Relaxed structures: Pnma MgB4(001) on I4/mmm Sr2ZnN2(110)

3 cells of MgB4(001) on 2 of Sr2ZnN2(110), with [100] along [1-10]; the film is strained by −0.6% and −2.6% in the plane and +1.0% along its normal. The learned potential PET-MAD placed the film on the substrate, for up to three pairs of terminations. DFT then relaxed up to 6 Å on each side of the interface, with the rest of the substrate held and the rest of the film rigid, and the same atoms of each slab alone.

The interface (144 B, 36 Mg, 36 N, 36 Sr and 18 Zn atoms), relaxed in r2SCAN+rVV10:
270
Lattice="5.4323 0 0 0 12.7838 0 0 0 60.48" pbc="T T F"
Sr 2.716 2.091 7.821
Sr 0.002 4.302 7.821
Zn 2.713 6.39 7.761
Sr 0 8.483 7.821
Sr 2.718 10.694 7.821
Zn 5.429 12.782 7.761
N 5.43 1.817 7.871
N 2.705 4.569 7.871
N 2.714 8.209 7.871
N 5.421 10.961 7.871
Zn 2.715 0 10.463
N 2.714 1.82 10.464
Sr 5.432 2.016 10.503
Sr 2.715 4.378 10.504
N 5.427 4.57 10.465
Zn 5.431 6.392 10.463
N 5.43 8.212 10.464
Sr 2.716 8.408 10.503
Sr 5.431 10.77 10.504
N 2.711 10.962 10.465
Zn 0 0 13.197
N 0 1.826 13.197
Sr 2.716 2.022 13.197
Sr 0 4.37 13.197
N 2.716 4.566 13.197
Zn 2.716 6.392 13.197
N 2.716 8.218 13.197
Sr 0 8.414 13.197
Sr 2.716 10.761 13.197
N 0 10.957 13.197
Zn 2.716 0 15.913
N 2.716 1.826 15.913
Sr 0 2.022 15.913
Sr 2.716 4.37 15.913
N 0 4.566 15.913
Zn 0 6.392 15.913
N 0 8.218 15.913
Sr 2.716 8.414 15.913
Sr 0 10.761 15.913
N 2.716 10.957 15.913
Zn 0 0 18.629
N 0 1.826 18.629
Sr 2.716 2.022 18.629
Sr 0 4.37 18.629
N 2.716 4.566 18.629
Zn 2.716 6.392 18.629
N 2.716 8.218 18.629
Sr 0 8.414 18.629
Sr 2.716 10.761 18.629
N 0 10.957 18.629
Zn 2.716 0 21.346
N 2.716 1.826 21.346
Sr 0 2.022 21.346
Sr 2.716 4.37 21.346
N 0 4.566 21.346
Zn 0 6.392 21.346
N 0 8.218 21.346
Sr 2.716 8.414 21.346
Sr 0 10.761 21.346
N 2.716 10.957 21.346
Zn 0 0 24.062
N 0 1.826 24.062
Sr 2.716 2.022 24.062
Sr 0 4.37 24.062
N 2.716 4.566 24.062
Zn 2.716 6.392 24.062
N 2.716 8.218 24.062
Sr 0 8.414 24.062
Sr 2.716 10.761 24.062
N 0 10.957 24.062
N 5.409 4.568 26.704
Zn 5.405 6.389 26.704
N 5.409 8.21 26.703
N 2.755 1.819 26.761
Sr 0.027 1.96 26.803
Sr 2.696 4.342 26.78
Sr 2.696 8.436 26.778
Sr 0.027 10.819 26.804
N 2.755 10.959 26.761
Zn 2.748 12.781 26.755
Sr 5.386 4.322 29.285
Sr 5.386 8.453 29.285
N 0.122 1.901 29.445
N 0.122 10.873 29.445
Sr 2.777 1.927 29.492
Sr 2.777 10.848 29.492
N 2.516 4.509 29.675
Zn 2.641 6.387 29.704
N 2.514 8.265 29.677
Zn 0.084 12.779 29.855
B 2.705 4.329 31.198
B 2.704 8.445 31.199
Mg 0.198 2.064 31.552
Mg 0.197 10.711 31.552
B 2.274 12.779 31.634
B 4.028 12.779 31.764
B 4.39 4.313 31.87
Mg 0.46 6.388 31.893
B 4.39 8.459 31.87
B 3.187 2.968 32.127
B 3.188 9.806 32.127
B 3.176 5.572 32.243
B 3.175 7.201 32.244
B 3.043 1.347 32.269
B 3.044 11.427 32.269
B 4.424 0.816 33.319
B 4.423 11.958 33.321
B 4.452 3.443 33.38
B 4.445 5.073 33.431
B 4.444 7.702 33.433
B 4.453 9.331 33.379
Mg 1.397 4.176 33.694
Mg 1.397 8.599 33.694
Mg 1.301 12.779 33.79
B 3.38 2.135 33.892
B 3.358 6.386 33.924
B 3.38 10.638 33.892
B 5.235 2.103 34.019
B 5.235 10.671 34.019
B 5.214 6.387 34.114
B 2.499 2.126 35.399
B 2.488 6.385 35.419
B 2.499 10.645 35.399
Mg 4.018 0.005 35.526
B 0.674 2.109 35.5
B 0.678 6.385 35.538
B 0.673 10.661 35.5
Mg 4.008 4.277 35.557
Mg 4.008 8.517 35.557
B 1.714 0.81 36.096
B 1.704 3.439 36.086
B 1.707 5.068 36.098
B 1.708 7.704 36.096
B 1.703 9.333 36.088
B 1.716 11.963 36.093
B 0.275 1.309 37.065
B 0.281 2.944 37.066
B 0.275 5.571 37.065
B 0.281 7.205 37.066
B 0.275 9.832 37.065
B 0.281 11.466 37.066
Mg 3.424 2.146 37.629
Mg 3.424 6.408 37.629
Mg 3.424 10.669 37.629
B 1.326 4.247 37.681
B 4.931 4.252 37.748
B 1.326 8.508 37.681
B 4.931 8.514 37.748
B 1.326 12.769 37.681
B 4.931 12.775 37.748
B 4.043 4.246 39.238
B 2.216 4.253 39.17
B 2.216 8.514 39.17
B 4.043 8.507 39.238
B 2.216 12.775 39.17
B 4.043 12.769 39.238
Mg 0.708 2.143 39.288
Mg 0.708 6.405 39.288
Mg 0.708 10.666 39.288
B 2.99 1.309 39.856
B 2.995 2.944 39.855
B 2.99 5.57 39.856
B 2.995 7.205 39.855
B 2.99 9.832 39.856
B 2.995 11.467 39.855
B 4.454 0.819 40.799
B 4.445 3.446 40.8
B 4.454 5.08 40.799
B 4.445 7.707 40.8
B 4.454 9.342 40.799
B 4.445 11.968 40.8
B 3.401 2.142 41.416
Mg 1.296 4.259 41.364
B 3.401 6.404 41.416
Mg 1.296 8.521 41.364
B 3.401 10.665 41.416
Mg 1.296 12.782 41.364
B 5.227 2.136 41.484
B 5.227 6.398 41.484
B 5.227 10.659 41.484
B 2.51 2.135 42.905
B 2.51 6.396 42.905
B 2.51 10.657 42.905
B 0.684 2.145 42.974
Mg 4.015 4.252 43.023
B 0.684 6.406 42.974
Mg 4.015 8.513 43.023
B 0.684 10.667 42.974
Mg 4.015 12.774 43.023
B 1.736 0.819 43.589
B 1.728 3.446 43.588
B 1.736 5.08 43.589
B 1.728 7.707 43.588
B 1.736 9.342 43.589
B 1.728 11.968 43.588
B 0.275 1.309 44.535
B 0.281 2.944 44.535
B 0.275 5.571 44.535
B 0.281 7.205 44.535
B 0.275 9.832 44.535
B 0.281 11.466 44.535
Mg 3.424 2.146 45.098
Mg 3.424 6.408 45.098
Mg 3.424 10.669 45.098
B 1.326 4.247 45.15
B 4.931 4.252 45.218
B 1.326 8.508 45.15
B 4.931 8.514 45.218
B 1.326 12.769 45.15
B 4.931 12.775 45.218
B 2.216 4.253 46.64
B 2.216 8.514 46.64
B 2.216 12.775 46.64
B 4.043 4.246 46.707
B 4.043 8.507 46.707
B 4.043 12.769 46.707
Mg 0.708 2.143 46.758
Mg 0.708 6.405 46.758
Mg 0.708 10.666 46.758
B 2.99 1.309 47.325
B 2.995 2.944 47.325
B 2.99 5.57 47.325
B 2.995 7.205 47.325
B 2.99 9.832 47.325
B 2.995 11.467 47.325
B 4.449 0.812 48.265
B 4.449 3.438 48.268
B 4.449 5.074 48.265
B 4.449 7.699 48.268
B 4.449 9.335 48.265
B 4.449 11.961 48.268
Mg 1.298 0.011 48.833
Mg 1.298 4.272 48.833
Mg 1.298 8.534 48.833
B 3.407 2.123 48.895
B 3.407 6.385 48.895
B 3.407 10.646 48.895
B 5.232 2.125 48.952
B 5.232 6.386 48.952
B 5.232 10.647 48.952
B 0.704 2.123 50.412
B 2.533 2.125 50.397
B 0.704 6.384 50.412
B 2.533 6.386 50.397
B 0.704 10.645 50.412
B 2.533 10.648 50.397
Mg 3.99 0 50.489
Mg 3.99 4.261 50.489
Mg 3.99 8.522 50.489
B 1.734 0.823 51.073
B 1.73 3.428 51.071
B 1.734 5.084 51.073
B 1.73 7.689 51.071
B 1.734 9.346 51.073
B 1.73 11.95 51.071
B 0.238 1.327 52.023
B 0.237 2.924 52.019
B 0.238 5.588 52.023
B 0.237 7.185 52.019
B 0.238 9.85 52.023
B 0.237 11.446 52.019
B 1.122 4.255 52.412
B 1.122 8.516 52.412
B 1.122 12.777 52.412
B 4.827 4.255 52.622
B 4.827 8.516 52.622
B 4.827 12.778 52.622
Mg 3.509 2.134 52.709
Mg 3.509 6.395 52.709
Mg 3.509 10.656 52.709

The strained slab of Pnma MgB4(001) alone (144 B and 36 Mg atoms), relaxed in r2SCAN+rVV10:
180
Lattice="5.4323 0 0 0 12.7838 0 0 0 34.56" pbc="T T F"
Mg 0.784 2.124 6.789
Mg 0.783 6.385 6.789
Mg 0.784 10.647 6.789
B 2.176 4.254 6.858
B 2.176 8.515 6.858
B 2.176 12.777 6.858
B 3.87 4.254 7.051
B 3.87 8.515 7.05
B 3.871 12.777 7.05
B 2.98 1.329 7.442
B 2.98 2.919 7.443
B 2.98 5.59 7.442
B 2.98 7.18 7.443
B 2.98 9.851 7.442
B 2.98 11.441 7.443
B 4.478 0.817 8.427
B 4.477 3.43 8.428
B 4.478 5.078 8.427
B 4.477 7.692 8.428
B 4.478 9.34 8.426
B 4.477 11.953 8.428
Mg 1.278 4.255 8.98
Mg 1.278 8.516 8.98
Mg 1.278 12.777 8.98
B 3.48 2.123 9.07
B 5.29 2.123 9.078
B 3.48 6.385 9.07
B 5.29 6.385 9.078
B 3.48 10.646 9.07
B 5.29 10.646 9.078
B 2.559 2.123 10.535
B 2.559 6.384 10.535
B 2.559 10.645 10.535
Mg 4.021 0.003 10.638
B 0.737 2.122 10.579
Mg 4.021 4.264 10.638
B 0.737 6.383 10.579
Mg 4.021 8.526 10.638
B 0.737 10.645 10.579
B 1.754 0.81 11.205
B 1.755 3.437 11.203
B 1.754 5.072 11.205
B 1.755 7.698 11.203
B 1.754 9.333 11.205
B 1.755 11.959 11.203
B 0.301 1.308 12.151
B 0.307 2.942 12.152
B 0.301 5.569 12.151
B 0.307 7.203 12.152
B 0.301 9.83 12.151
B 0.307 11.464 12.152
Mg 3.45 2.145 12.714
Mg 3.45 6.406 12.714
Mg 3.45 10.667 12.714
B 1.353 4.245 12.766
B 4.958 4.251 12.834
B 1.353 8.506 12.766
B 4.958 8.512 12.834
B 1.353 12.768 12.766
B 4.958 12.773 12.834
B 4.07 4.244 14.323
B 2.242 4.251 14.256
B 2.242 8.512 14.256
B 4.07 8.506 14.323
B 2.242 12.774 14.256
B 4.07 12.767 14.323
Mg 0.735 2.142 14.374
Mg 0.735 6.403 14.374
Mg 0.735 10.664 14.374
B 3.017 1.308 14.941
B 3.022 2.943 14.941
B 3.017 5.569 14.941
B 3.022 7.204 14.941
B 3.017 9.83 14.941
B 3.022 11.465 14.941
B 4.481 0.818 15.884
B 4.471 3.444 15.886
B 4.481 5.079 15.884
B 4.471 7.705 15.886
B 4.481 9.34 15.884
B 4.472 11.967 15.886
Mg 1.323 4.258 16.449
Mg 1.323 8.519 16.449
Mg 1.323 12.78 16.449
B 3.427 2.141 16.501
B 3.427 6.402 16.501
B 3.427 10.663 16.501
B 5.254 2.135 16.57
B 5.254 6.396 16.57
B 5.254 10.657 16.57
B 2.537 2.133 17.991
B 2.537 6.394 17.991
B 2.537 10.656 17.991
B 0.711 2.143 18.059
Mg 4.042 4.25 18.109
B 0.711 6.404 18.059
Mg 4.042 8.511 18.109
B 0.711 10.665 18.059
Mg 4.042 12.772 18.109
B 1.763 0.817 18.674
B 1.754 3.444 18.674
B 1.763 5.079 18.674
B 1.754 7.705 18.674
B 1.763 9.34 18.674
B 1.754 11.966 18.674
B 0.301 1.308 19.62
B 0.307 2.942 19.621
B 0.301 5.569 19.62
B 0.307 7.203 19.621
B 0.301 9.83 19.62
B 0.307 11.464 19.621
Mg 3.45 2.145 20.184
B 1.353 4.245 20.236
Mg 3.45 6.406 20.184
B 1.353 8.506 20.236
Mg 3.45 10.667 20.184
B 1.353 12.768 20.236
B 4.958 4.251 20.303
B 4.958 8.512 20.303
B 4.958 12.773 20.303
B 2.242 4.251 21.725
B 2.242 8.512 21.725
B 2.242 12.774 21.725
Mg 0.735 2.142 21.843
B 4.07 4.244 21.793
Mg 0.735 6.403 21.843
B 4.07 8.506 21.793
Mg 0.735 10.664 21.843
B 4.07 12.767 21.793
B 3.017 1.308 22.411
B 3.022 2.943 22.41
B 3.017 5.569 22.411
B 3.022 7.204 22.41
B 3.017 9.83 22.411
B 3.022 11.465 22.41
B 4.475 0.811 23.35
B 4.476 3.436 23.354
B 4.475 5.072 23.35
B 4.476 7.697 23.354
B 4.475 9.333 23.35
B 4.476 11.959 23.354
Mg 1.325 0.009 23.919
Mg 1.325 4.271 23.919
Mg 1.325 8.532 23.919
B 3.434 2.122 23.981
B 5.259 2.123 24.038
B 3.434 6.383 23.981
B 5.259 6.384 24.038
B 3.434 10.644 23.981
B 5.259 10.646 24.038
B 0.73 2.121 25.497
B 2.56 2.123 25.483
B 0.73 6.382 25.497
B 2.56 6.385 25.483
B 0.73 10.643 25.497
B 2.56 10.646 25.483
Mg 4.017 4.259 25.574
Mg 4.017 8.52 25.574
Mg 4.017 12.782 25.574
B 1.761 0.821 26.159
B 1.757 3.426 26.157
B 1.761 5.083 26.159
B 1.757 7.687 26.157
B 1.761 9.344 26.159
B 1.757 11.948 26.157
B 0.264 1.325 27.109
B 0.263 2.922 27.105
B 0.264 5.587 27.109
B 0.263 7.183 27.105
B 0.264 9.848 27.109
B 0.263 11.445 27.105
B 1.148 4.253 27.498
B 1.148 8.514 27.498
B 1.148 12.776 27.498
B 4.854 4.253 27.707
B 4.854 8.515 27.707
B 4.854 12.776 27.707
Mg 3.536 2.132 27.795
Mg 3.536 6.393 27.795
Mg 3.536 10.655 27.795

The interface (144 B, 36 Mg, 36 N, 36 Sr and 18 Zn atoms), relaxed in r2SCAN+rVV10:
270
Lattice="5.4323 0 0 0 12.7838 0 0 0 60.48" pbc="T T F"
Zn 2.713 6.39 7.628
Zn 5.429 12.782 7.628
N 5.43 1.817 7.739
Sr 2.716 2.091 7.689
Sr 0.002 4.302 7.689
N 2.705 4.569 7.739
N 2.714 8.209 7.739
Sr 0 8.483 7.689
Sr 2.718 10.694 7.689
N 5.421 10.961 7.739
Zn 2.715 0 10.33
N 2.714 1.82 10.332
N 5.427 4.57 10.333
Zn 5.431 6.392 10.33
N 5.43 8.212 10.332
N 2.711 10.962 10.333
Sr 5.432 2.016 10.371
Sr 2.715 4.378 10.372
Sr 2.716 8.408 10.371
Sr 5.431 10.77 10.372
Zn 0 0 13.065
N 0 1.826 13.065
Sr 2.716 2.022 13.065
Sr 0 4.37 13.065
N 2.716 4.566 13.065
Zn 2.716 6.392 13.065
N 2.716 8.218 13.065
Sr 0 8.414 13.065
Sr 2.716 10.761 13.065
N 0 10.957 13.065
Zn 2.716 0 15.781
N 2.716 1.826 15.781
Sr 0 2.022 15.781
Sr 2.716 4.37 15.781
N 0 4.566 15.781
Zn 0 6.392 15.781
N 0 8.218 15.781
Sr 2.716 8.414 15.781
Sr 0 10.761 15.781
N 2.716 10.957 15.781
Zn 0 0 18.497
N 0 1.826 18.497
Sr 2.716 2.022 18.497
Sr 0 4.37 18.497
N 2.716 4.566 18.497
Zn 2.716 6.392 18.497
N 2.716 8.218 18.497
Sr 0 8.414 18.497
Sr 2.716 10.761 18.497
N 0 10.957 18.497
Zn 2.716 0 21.214
N 2.716 1.826 21.214
Sr 0 2.022 21.214
Sr 2.716 4.37 21.214
N 0 4.566 21.214
Zn 0 6.392 21.214
N 0 8.218 21.214
Sr 2.716 8.414 21.214
Sr 0 10.761 21.214
N 2.716 10.957 21.214
Zn 0 0 23.93
N 0 1.826 23.93
Sr 2.716 2.022 23.93
Sr 0 4.37 23.93
N 2.716 4.566 23.93
Zn 2.716 6.392 23.93
N 2.716 8.218 23.93
Sr 0 8.414 23.93
Sr 2.716 10.761 23.93
N 0 10.957 23.93
N 0.032 4.597 26.549
Zn 0.032 6.419 26.521
Sr 2.745 4.359 26.605
N 0.036 8.238 26.565
Sr 2.74 8.416 26.603
N 2.709 1.808 26.749
Sr 5.428 2.045 26.705
Sr 5.417 10.803 26.672
N 2.705 10.94 26.719
Zn 2.697 12.767 26.744
N 2.813 4.524 29.198
Sr 0.085 4.652 29.157
Zn 2.788 6.372 29.237
Sr 0.039 8.395 29.172
N 2.843 8.181 29.3
Sr 2.68 2.03 29.39
N 5.42 2.091 29.446
Sr 2.681 10.659 29.388
N 5.314 10.902 29.385
Zn 0.095 0.098 29.489
B 5.275 2.42 30.847
B 5.348 11.037 30.878
Mg 2.943 4.587 31.291
B 0.748 12.428 31.506
B 0.097 3.893 31.615
B 0.12 6.537 31.618
Mg 3.082 8.104 31.574
B 0.261 8.14 31.751
B 5.024 1.238 32.147
B 4.886 9.696 32.067
Mg 3.199 12.295 32.13
B 1.047 5.153 32.299
B 4.784 5.256 32.314
B 1.137 9.341 32.356
B 1.174 0.759 32.552
B 2.195 9.647 33.627
B 3.994 9.666 33.619
Mg 0.55 11.361 33.592
B 2.25 1.102 33.737
B 4.063 1.138 33.682
Mg 0.772 3.049 33.737
B 2.11 5.299 33.688
B 3.886 5.301 33.729
Mg 0.682 7.294 33.8
B 3.019 8.3 34.24
B 3.017 2.416 34.337
B 2.949 6.669 34.258
B 2.996 10.961 34.287
B 2.938 4.017 34.39
B 3.068 12.581 34.367
B 4.426 8.785 35.226
B 4.492 0.267 35.266
B 4.464 1.912 35.273
B 4.378 4.526 35.28
B 4.371 6.163 35.257
B 4.422 10.419 35.255
Mg 1.289 0.976 35.831
Mg 1.234 5.264 35.844
Mg 1.294 9.549 35.82
B 3.427 3.192 35.921
B 5.232 3.236 35.947
B 3.377 7.49 35.855
B 5.198 7.469 35.941
B 3.43 11.74 35.883
B 5.252 11.717 35.931
B 0.682 3.209 37.435
B 2.509 3.2 37.367
B 0.682 7.471 37.435
B 2.509 7.461 37.367
B 0.682 11.732 37.435
B 2.509 11.722 37.367
Mg 4.013 1.055 37.485
Mg 4.013 5.316 37.485
Mg 4.013 9.578 37.485
B 1.726 0.249 38.05
B 1.726 4.511 38.05
B 1.726 8.772 38.05
B 1.734 1.884 38.05
B 1.734 6.145 38.05
B 1.734 10.406 38.05
B 0.273 2.374 38.996
B 0.279 4.008 38.997
B 0.273 6.635 38.996
B 0.279 8.27 38.997
B 0.273 10.897 38.996
B 0.279 12.531 38.997
B 1.325 1.05 39.612
Mg 3.422 3.211 39.559
B 1.325 5.311 39.612
Mg 3.422 7.472 39.559
B 1.325 9.573 39.612
Mg 3.422 11.734 39.559
B 4.929 1.056 39.679
B 4.929 5.317 39.679
B 4.929 9.578 39.679
B 2.214 1.056 41.101
B 2.214 5.317 41.101
B 2.214 9.579 41.101
B 4.041 1.05 41.169
Mg 0.706 3.208 41.219
B 4.041 5.311 41.169
Mg 0.706 7.469 41.219
B 4.041 9.572 41.169
Mg 0.706 11.731 41.219
B 2.988 2.374 41.787
B 2.993 4.009 41.786
B 2.988 6.635 41.787
B 2.993 8.27 41.786
B 2.988 10.896 41.787
B 2.993 12.532 41.786
B 4.443 0.249 42.731
B 4.452 1.884 42.73
B 4.443 4.511 42.731
B 4.452 6.145 42.73
B 4.443 8.772 42.731
B 4.452 10.407 42.73
Mg 1.294 1.063 43.295
B 3.399 3.207 43.347
Mg 1.294 5.324 43.295
B 3.399 7.469 43.347
Mg 1.294 9.585 43.295
B 3.399 11.73 43.347
B 5.225 3.201 43.415
B 5.225 7.463 43.415
B 5.225 11.724 43.415
B 2.509 3.2 44.836
B 2.509 7.461 44.836
B 2.509 11.722 44.836
B 0.682 3.209 44.905
B 0.682 7.471 44.905
B 0.682 11.732 44.905
Mg 4.013 1.055 44.954
Mg 4.013 5.316 44.954
Mg 4.013 9.578 44.954
B 1.726 0.249 45.519
B 1.734 1.884 45.52
B 1.726 4.511 45.519
B 1.734 6.145 45.52
B 1.726 8.772 45.519
B 1.734 10.406 45.52
B 0.273 2.374 46.466
B 0.279 4.008 46.466
B 0.273 6.635 46.466
B 0.279 8.27 46.466
B 0.273 10.897 46.466
B 0.279 12.531 46.466
Mg 3.422 3.211 47.029
Mg 3.422 7.472 47.029
Mg 3.422 11.734 47.029
B 1.325 1.05 47.081
B 4.929 1.056 47.149
B 1.325 5.311 47.081
B 4.929 5.317 47.149
B 1.325 9.573 47.081
B 4.929 9.578 47.149
B 2.224 1.054 48.563
B 4.039 1.055 48.638
B 2.224 5.315 48.563
B 4.039 5.316 48.638
B 2.224 9.576 48.563
B 4.039 9.578 48.638
Mg 0.693 3.188 48.708
Mg 0.693 7.449 48.708
Mg 0.693 11.71 48.708
B 2.994 2.369 49.27
B 2.994 4.002 49.272
B 2.994 6.63 49.27
B 2.994 8.264 49.272
B 2.994 10.892 49.27
B 2.994 12.525 49.272
B 4.434 0.238 50.212
B 4.434 1.872 50.212
B 4.434 4.499 50.212
B 4.434 6.133 50.212
B 4.434 8.76 50.212
B 4.434 10.395 50.212
Mg 1.258 1.062 50.693
Mg 1.258 5.323 50.693
Mg 1.258 9.584 50.693
B 3.428 3.185 50.849
B 3.428 7.446 50.849
B 3.428 11.707 50.849
B 5.222 3.186 50.919
B 5.222 7.447 50.919
B 5.222 11.708 50.919
B 0.782 3.181 52.307
B 2.541 3.185 52.343
B 0.782 7.442 52.307
B 2.541 7.446 52.343
B 0.782 11.704 52.307
B 2.541 11.707 52.343
Mg 4.054 1.06 52.521
Mg 4.054 5.321 52.521
Mg 4.054 9.583 52.521
B 1.677 0.271 52.851
B 1.674 1.835 52.854
B 1.677 4.532 52.851
B 1.674 6.096 52.854
B 1.677 8.793 52.851
B 1.674 10.357 52.854

The strained slab of Pnma MgB4(001) alone (144 B and 36 Mg atoms), relaxed in r2SCAN+rVV10:
180
Lattice="5.4323 0 0 0 12.7838 0 0 0 34.56" pbc="T T F"
B 0.271 2.424 6.735
B 0.274 4.034 6.734
B 0.271 6.685 6.735
B 0.274 8.295 6.734
B 0.271 10.946 6.735
B 0.274 12.556 6.734
Mg 3.452 3.231 6.97
Mg 3.452 7.493 6.97
Mg 3.452 11.754 6.97
B 4.796 1.098 7.143
B 4.796 5.359 7.143
B 4.796 9.621 7.143
B 1.171 1.097 7.289
B 1.171 5.359 7.289
B 1.171 9.62 7.289
B 2.203 1.099 8.68
B 3.981 1.098 8.7
B 2.203 5.36 8.68
B 3.981 5.36 8.7
B 2.203 9.621 8.68
B 3.981 9.621 8.7
Mg 0.814 3.23 8.823
Mg 0.814 7.491 8.823
Mg 0.814 11.753 8.823
B 3.02 2.416 9.335
B 3.02 4.042 9.336
B 3.02 6.678 9.335
B 3.02 8.303 9.336
B 3.02 10.939 9.335
B 3.02 12.565 9.336
B 4.451 0.28 10.275
B 4.45 1.916 10.276
B 4.451 4.541 10.274
B 4.45 6.178 10.276
B 4.451 8.802 10.275
B 4.45 10.439 10.276
Mg 1.294 1.103 10.852
B 3.438 3.228 10.909
Mg 1.294 5.364 10.852
B 3.438 7.489 10.909
Mg 1.294 9.625 10.852
B 3.438 11.75 10.909
B 5.247 3.229 10.965
B 5.247 7.491 10.965
B 5.247 11.752 10.965
B 2.53 3.223 12.388
B 2.53 7.484 12.388
B 2.53 11.745 12.388
Mg 4.035 1.078 12.506
B 0.704 3.233 12.456
Mg 4.035 5.34 12.506
B 0.704 7.494 12.456
Mg 4.035 9.601 12.506
B 0.704 11.755 12.456
B 1.748 0.273 13.071
B 1.756 1.907 13.071
B 1.748 4.534 13.071
B 1.756 6.168 13.071
B 1.748 8.795 13.071
B 1.756 10.43 13.071
B 0.295 2.397 14.017
B 0.3 4.032 14.018
B 0.295 6.659 14.017
B 0.3 8.293 14.018
B 0.295 10.92 14.017
B 0.3 12.554 14.018
B 1.346 1.074 14.633
Mg 3.444 3.234 14.581
B 1.346 5.335 14.633
Mg 3.444 7.496 14.581
B 1.346 9.596 14.633
Mg 3.444 11.757 14.581
B 4.951 1.079 14.701
B 4.951 5.34 14.701
B 4.951 9.602 14.701
B 2.236 1.08 16.122
B 2.236 5.341 16.122
B 2.236 9.602 16.122
B 4.063 1.073 16.19
Mg 0.728 3.231 16.241
B 4.063 5.334 16.19
Mg 0.728 7.493 16.241
B 4.063 9.595 16.19
Mg 0.728 11.754 16.241
B 3.01 2.397 16.808
B 3.015 4.032 16.808
B 3.01 6.659 16.808
B 3.015 8.294 16.808
B 3.01 10.92 16.808
B 3.015 12.555 16.808
B 4.465 0.273 17.752
B 4.474 1.907 17.751
B 4.465 4.534 17.752
B 4.474 6.169 17.751
B 4.465 8.795 17.752
B 4.474 10.43 17.751
Mg 1.316 1.086 18.316
Mg 1.316 5.348 18.316
Mg 1.316 9.609 18.316
B 3.421 3.231 18.368
B 5.247 3.225 18.436
B 3.421 7.492 18.368
B 5.247 7.486 18.436
B 5.247 11.747 18.436
B 3.421 11.753 18.368
B 0.704 3.233 19.926
B 2.53 3.223 19.857
B 0.704 7.494 19.926
B 2.53 7.484 19.857
B 2.53 11.745 19.857
B 0.704 11.755 19.926
Mg 4.035 1.078 19.975
Mg 4.035 5.34 19.975
Mg 4.035 9.601 19.975
B 1.748 0.273 20.54
B 1.756 1.907 20.541
B 1.748 4.534 20.54
B 1.756 6.168 20.541
B 1.748 8.795 20.54
B 1.756 10.43 20.541
B 0.295 2.397 21.487
B 0.3 4.032 21.488
B 0.295 6.659 21.487
B 0.3 8.293 21.488
B 0.295 10.92 21.487
B 0.3 12.554 21.488
B 1.346 1.074 22.102
Mg 3.444 3.234 22.05
B 1.346 5.335 22.102
Mg 3.444 7.496 22.05
B 1.346 9.596 22.102
Mg 3.444 11.757 22.05
B 4.951 1.079 22.17
B 4.951 5.34 22.17
B 4.951 9.602 22.17
B 2.246 1.077 23.584
B 2.246 5.338 23.584
B 2.246 9.6 23.584
B 4.061 1.078 23.659
Mg 0.715 3.211 23.729
B 4.061 5.34 23.659
Mg 0.715 7.472 23.729
B 4.061 9.601 23.659
Mg 0.715 11.734 23.729
B 3.016 2.392 24.291
B 3.015 4.026 24.293
B 3.016 6.654 24.291
B 3.015 8.287 24.293
B 3.016 10.915 24.291
B 3.015 12.548 24.293
B 4.456 0.261 25.234
B 4.456 1.895 25.234
B 4.456 4.522 25.234
B 4.456 6.157 25.234
B 4.456 8.784 25.234
B 4.456 10.418 25.234
Mg 1.28 1.085 25.714
Mg 1.28 5.346 25.714
Mg 1.28 9.608 25.714
B 3.45 3.208 25.87
B 5.244 3.209 25.941
B 3.45 7.47 25.87
B 5.244 7.47 25.941
B 3.45 11.731 25.87
B 5.244 11.732 25.941
B 0.804 3.205 27.328
B 0.804 7.466 27.328
B 0.804 11.727 27.328
B 2.563 3.208 27.364
B 2.563 7.469 27.364
B 2.563 11.73 27.364
Mg 4.076 1.083 27.542
Mg 4.076 5.345 27.542
Mg 4.076 9.606 27.542
B 1.699 0.294 27.872
B 1.696 1.858 27.875
B 1.699 4.555 27.872
B 1.696 6.119 27.875
B 1.699 8.817 27.872
B 1.696 10.38 27.875
